Relaxed crystal structures

Th2V2O9 (Cmce), relaxed in r2SCAN+U:
{"group": "Cmce", "cell": {"a": 7.39, "b": 9.657, "c": 13.244}, "sites": [["Th", "8f", 0, 0.2049, 0.0617], ["V", "8f", 0, 0.3958, 0.8544], ["O", "16g", 0.1763, 0.316, 0.9185], ["O", "8f", 0, 0.4323, 0.1244], ["O", "8f", 0, 0.1383, 0.2295], ["O", "4a", 0, 0, 0]]}

VSi2O6 (C2), relaxed in r2SCAN+U:
{"group": "C2", "cell": {"a": 9.265, "b": 4.892, "c": 5.515, "beta": 89.52}, "sites": [["V", "2a", 0, 0.53, 0], ["Si", "4c", 0.2358, 0.22, 0.3374], ["O", "4c", 0.0857, 0.3244, 0.2236], ["O", "4c", 0.7827, 0.9106, 0.5641], ["O", "4c", 0.1396, 0.735, 0.8718]]}

V7(BO3)8 (R-3), relaxed in r2SCAN+U:
{"group": "R-3", "cell": {"a": 9.233, "c": 14.625}, "sites": [["V", "9e", 0.5, 0, 0], ["V", "3b", 0, 0, 0.5], ["V", "9d", 0.5, 0, 0.5], ["B", "6c", 0, 0, 0.2493], ["B", "18f", 0.5045, 0.0003, 0.247], ["O", "18f", 0.8511, 0.0007, 0.2507], ["O", "18f", 0.3593, 0.0075, 0.2515], ["O", "18f", 0.8616, 0.519, 0.2342], ["O", "18f", 0.3488, 0.5017, 0.2515]]}

V7(BO3)8 (P1), relaxed in r2SCAN+U:
{"group": "P1", "cell": {"a": 5.536, "b": 7.99, "c": 8.551, "alpha": 98.88, "beta": 78.55, "gamma": 103.71}, "sites": [["V", "1a", 0.3735, 0.771, 0.1265], ["V", "1a", 0.7452, 0.5083, 0.2505], ["V", "1a", 0.1235, 0.2536, 0.3705], ["V", "1a", 0.4941, 0.0055, 0.5034], ["V", "1a", 0.8658, 0.7561, 0.6318], ["V", "1a", 0.2422, 0.5072, 0.7536], ["V", "1a", 0.6239, 0.2447, 0.8762], ["B", "1a", 0.5592, 0.1273, 0.1894], ["B", "1a", 0.9388, 0.8783, 0.3168], ["B", "1a", 0.3039, 0.6296, 0.4398], ["B", "1a", 0.6813, 0.381, 0.5653], ["B", "1a", 0.0563, 0.1351, 0.6828], ["B", "1a", 0.4328, 0.8883, 0.8169], ["B", "1a", 0.7966, 0.6298, 0.9348], ["B", "1a", 0.1949, 0.3913, 0.069], ["O", "1a", 0.4135, 0.1364, 0.3419], ["O", "1a", 0.6073, 0.9702, 0.1212], ["O", "1a", 0.646, 0.2749, 0.1128], ["O", "1a", 0.1562, 0.6294, 0.5891], ["O", "1a", 0.3806, 0.4805, 0.3655], ["O", "1a", 0.3762, 0.7789, 0.3646], ["O", "1a", 0.8984, 0.1489, 0.8246], ["O", "1a", 0.1328, 0.9849, 0.6171], ["O", "1a", 0.1417, 0.2831, 0.6015], ["O", "1a", 0.6497, 0.631, 0.0883], ["O", "1a", 0.877, 0.4768, 0.8674], ["O", "1a", 0.8525, 0.7677, 0.853], ["O", "1a", 0.1019, 0.8706, 0.177], ["O", "1a", 0.8697, 0.0332, 0.3869], ["O", "1a", 0.8417, 0.7305, 0.3924], ["O", "1a", 0.8349, 0.3815, 0.4166], ["O", "1a", 0.5997, 0.5274, 0.6383], ["O", "1a", 0.6096, 0.2315, 0.6402], ["O", "1a", 0.5711, 0.8794, 0.6633], ["O", "1a", 0.3919, 0.047, 0.8897], ["O", "1a", 0.3456, 0.7406, 0.8936], ["O", "1a", 0.3357, 0.3798, 0.9183], ["O", "1a", 0.1119, 0.5397, 0.1361], ["O", "1a", 0.1336, 0.2566, 0.1636]]}

VSi2O6 (P-1), relaxed in r2SCAN+U:
{"group": "P-1", "cell": {"a": 5.302, "b": 6.322, "c": 6.476, "alpha": 84.18, "beta": 75.19, "gamma": 76.1}, "sites": [["V", "2i", 0.2414, 0.3992, 0.1019], ["Si", "2i", 0.2496, 0.8784, 0.2139], ["Si", "2i", 0.253, 0.2895, 0.6107], ["O", "2i", 0.0458, 0.1307, 0.6485], ["O", "2i", 0.1307, 0.4582, 0.8108], ["O", "2i", 0.2271, 0.1239, 0.1001], ["O", "2i", 0.2865, 0.4033, 0.3764], ["O", "2i", 0.3545, 0.6857, 0.04], ["O", "2i", 0.4602, 0.8498, 0.3594]]}
